Relaxed crystal structures

Cs2SeBr6 (Fm-3m), relaxed in r2SCAN+rVV10:
{"group": "Fm-3m", "cell": {"a": 10.678}, "sites": [["Cs", "8c", 0.25, 0.25, 0.25], ["Se", "4a", 0, 0, 0], ["Br", "24e", 0.2426, 0, 0]]}

Cs2TiI6 (Fm-3m), relaxed in r2SCAN+rVV10:
{"group": "Fm-3m", "cell": {"a": 11.422}, "sites": [["Cs", "8c", 0.25, 0.25, 0.25], ["Ti", "4a", 0, 0, 0], ["I", "24e", 0.2416, 0, 0]]}

Cs2PdCl6 (Fm-3m), relaxed in r2SCAN+rVV10:
{"group": "Fm-3m", "cell": {"a": 10.118}, "sites": [["Cs", "8c", 0.25, 0.25, 0.25], ["Pd", "4a", 0, 0, 0], ["Cl", "24e", 0.2308, 0, 0]]}

Cs2NiCl6 (Fm-3m), relaxed in r2SCAN+rVV10:
{"group": "Fm-3m", "cell": {"a": 10.043}, "sites": [["Cs", "8c", 0.25, 0.25, 0.25], ["Ni", "4a", 0, 0, 0], ["Cl", "24e", 0.2228, 0, 0]]}

Ba2RuCl6 (Fm-3m), relaxed in r2SCAN+rVV10:
{"group": "Fm-3m", "cell": {"a": 9.539}, "sites": [["Ba", "8c", 0.25, 0.25, 0.25], ["Ru", "4a", 0, 0, 0], ["Cl", "24e", 0.2485, 0, 0]]}

Ra2RuBr6 (Fm-3m), relaxed in r2SCAN+rVV10:
{"group": "Fm-3m", "cell": {"a": 10.199}, "sites": [["Ra", "8c", 0.25, 0.25, 0.25], ["Ru", "4a", 0, 0, 0], ["Br", "24e", 0.2468, 0, 0]]}

Ra2HgBr6 (Fm-3m), relaxed in r2SCAN+rVV10:
{"group": "Fm-3m", "cell": {"a": 10.528}, "sites": [["Ra", "8c", 0.25, 0.25, 0.25], ["Hg", "4a", 0, 0, 0], ["Br", "24e", 0.2599, 0, 0]]}

Cs2TiBr6 (Fm-3m), relaxed in r2SCAN+rVV10:
{"group": "Fm-3m", "cell": {"a": 10.618}, "sites": [["Cs", "8c", 0.25, 0.25, 0.25], ["Ti", "4a", 0, 0, 0], ["Br", "24e", 0.2372, 0, 0]]}
